Relaxed crystal structures

Ag2PS3 (P212121), relaxed in HSE06:
{"group": "P2_12_12_1", "cell": {"a": 6.69, "b": 11.086, "c": 14.586}, "sites": [["Ag", "4a", 0.0327, 0.2072, 0.3554], ["Ag", "4a", -0.0086, 0.121, 0.5636], ["Ag", "4a", 0.1235, 0.8973, 0.6785], ["Ag", "4a", 0.1201, 0.8099, 0.3983], ["P", "4a", 0.0173, 0.5022, 0.4481], ["P", "4a", 0.1267, 0.499, 0.299], ["S", "4a", 0.1559, 0.1547, 0.044], ["S", "4a", 0.1457, 0.8472, 1.0327], ["S", "4a", 0.2424, 0.4884, 0.0282], ["S", "4a", 0.1192, 0.996, 0.2853], ["S", "4a", 0.2229, 0.3436, 0.7786], ["S", "4a", 0.1988, 0.6483, 0.7848]]}

Ag3SbS3 (P21/c), relaxed in HSE06:
{"group": "P2_1/c", "cell": {"a": 7.098, "b": 16.03, "c": 6.39, "beta": 117.2}, "sites": [["Ag", "4e", 0.0078, 0.2459, 0.3064], ["Ag", "4e", 0.1088, 0.5928, 0.5406], ["Ag", "4e", 0.4482, 0.184, 0.1899], ["Sb", "4e", 0.302, 0.0576, 0.6593], ["S", "4e", 0.0281, 0.6377, 0.9484], ["S", "4e", 0.2692, 0.0611, 0.2593], ["S", "4e", 0.449, 0.6701, 0.6475]]}

K2Ag4S3 (C2/m), relaxed in HSE06:
{"group": "C2/m", "cell": {"a": 17.605, "b": 4.308, "c": 11.685, "beta": 108.29}, "sites": [["K", "4i", 0.168, 0, 0.3421], ["K", "4i", 0.3129, 0, 0.1575], ["Ag", "4i", 0.0958, 0, 0.0092], ["Ag", "4i", 0.0949, 0, 0.594], ["Ag", "4i", 0.4778, 0, 0.8658], ["Ag", "4i", 0.488, 0, 0.6225], ["S", "4i", 0.0328, 0, 0.7755], ["S", "4i", 0.3401, 0, 0.8884], ["S", "4i", 0.3563, 0, 0.459]]}

AgZnPS4 (Pna21), relaxed in HSE06:
{"group": "Pna2_1", "cell": {"a": 12.714, "b": 7.652, "c": 6.143}, "sites": [["Ag", "4a", 0.0708, 0.2149, 0], ["Zn", "4a", 0.1585, 0.4826, 0.4985], ["P", "4a", 0.0959, 0.7295, 0.9965], ["S", "4a", 0.0594, 0.2332, 0.4148], ["S", "4a", 0.1137, 0.7463, 0.3291], ["S", "4a", 0.1683, 0.9429, 0.8591], ["S", "4a", 0.1681, 0.5088, 0.8841]]}

YAg3P2S8 (C2/c), relaxed in HSE06:
{"group": "C2/c", "cell": {"a": 17.343, "b": 9.341, "c": 9.408, "beta": 123.56}, "sites": [["Ag", "4e", 0, 0.0706, 0.25], ["Ag", "8f", 0.1546, 0.114, 0.7771], ["Y", "4e", 0, 0.4664, 0.25], ["P", "8f", 0.0965, 0.2585, 0.0676], ["S", "8f", 0.0405, 0.3227, 0.5814], ["S", "8f", 0.1242, 0.0572, 0.0215], ["S", "8f", 0.1315, 0.263, 0.3126], ["S", "8f", 0.1655, 0.408, 0.0225]]}

YAgBi2S5 (C2/m), relaxed in HSE06:
{"group": "C2/m", "cell": {"a": 13.556, "b": 3.945, "c": 16.345, "beta": 93.52}, "sites": [["Ag", "2a", 0, 0, 0], ["Ag", "2d", 0, 0.5, 0.5], ["Bi", "4i", 0.0212, 0, 0.2741], ["Bi", "4i", 0.2381, 0, 0.6148], ["Y", "4i", 0.2624, 0, 0.1087], ["S", "4i", 0.0917, 0, 0.8565], ["S", "4i", 0.1495, 0, 0.4387], ["S", "4i", 0.327, 0, 0.7641], ["S", "4i", 0.3473, 0, 0.964], ["S", "4i", 0.4222, 0, 0.3559]]}

Zn3P2S8 (P-4n2), relaxed in HSE06:
{"group": "P-4n2", "cell": {"a": 7.901, "c": 9.126}, "sites": [["Zn", "2a", 0, 0, 0], ["Zn", "4h", 0, 0.5, 0.0172], ["P", "4f", 0.2429, 0.2571, 0.25], ["S", "8i", 0.0265, 0.7483, 0.8624], ["S", "8i", 0.0339, 0.2371, 0.3742]]}
